Relaxed point defects in HgMg3Sn2Se8 (C2/m)

Each is one defect in a periodic cell, named by the atoms that it adds and removes. Nearby atoms may have rearranged, and its site needn't be the most stable one. Unless it was free, the lattice is the bulk crystal's, which may come from another functional.

One interstitial Ag atom (AgHg4Mg12Se32Sn8), relaxed in r2SCAN+rVV10 with the lattice free:
57
Lattice="4.5939 7.7619 -6.3957 -4.5872 7.7618 6.4001 -4.6898 0.0055 25.5283" pbc="T T T"
Se 1.21 5.777 -1.644
Se 1.22 9.706 -1.629
Mg 0.026 3.862 -0.007
Hg 0.036 7.76 0.059
Se 2.383 7.755 1.528
Se -0.118 3.866 4.73
Se -3.391 5.771 4.738
Se -0.059 7.75 4.749
Se -3.365 9.736 4.763
Se -0.092 11.633 4.753
Sn -1.164 1.93 6.327
Sn -1.207 5.81 6.294
Mg 2.24 7.759 6.264
Sn -1.161 9.692 6.329
Hg -4.575 7.759 6.388
Sn -1.115 13.574 6.363
Se -2.28 3.871 7.894
Se 1.055 5.845 7.902
Se -2.23 7.75 7.905
Se 1.043 9.647 7.894
Se -2.263 11.633 7.909
Mg -0.054 3.866 9.493
Mg -0.022 7.747 9.496
Se -1.097 5.851 11.101
Se -1.092 9.643 11.091
Se -4.636 7.751 11.16
Hg -2.358 11.623 12.599
Hg -2.341 3.862 12.666
Mg -2.333 7.756 12.696
Se -3.524 5.85 14.316
Se -0.039 7.758 14.259
Se -3.542 9.677 14.287
Mg -4.606 3.866 15.894
Mg -4.58 7.761 15.898
Se -2.385 3.869 17.527
Se -5.682 5.855 17.502
Se -2.413 7.753 17.527
Se -5.685 9.647 17.49
Se -2.376 11.653 17.521
Sn -3.509 1.933 19.091
Sn -3.489 5.809 19.073
Sn -3.506 9.694 19.093
Sn -3.522 13.579 19.113
Se -4.605 3.898 20.671
Se -1.327 5.776 20.685
Se -4.636 7.736 20.665
Se -1.326 9.742 20.696
Se -4.598 11.635 20.659
Mg -2.402 3.88 22.29
Ag -5.803 5.813 22.291
Mg -2.37 7.761 22.293
Mg -2.432 11.628 22.288
Se -7 7.729 23.911
Mg -4.679 11.633 25.49
Se -5.923 5.772 27.08
Se -5.919 9.746 27.095
Mg -7 7.761 28.687
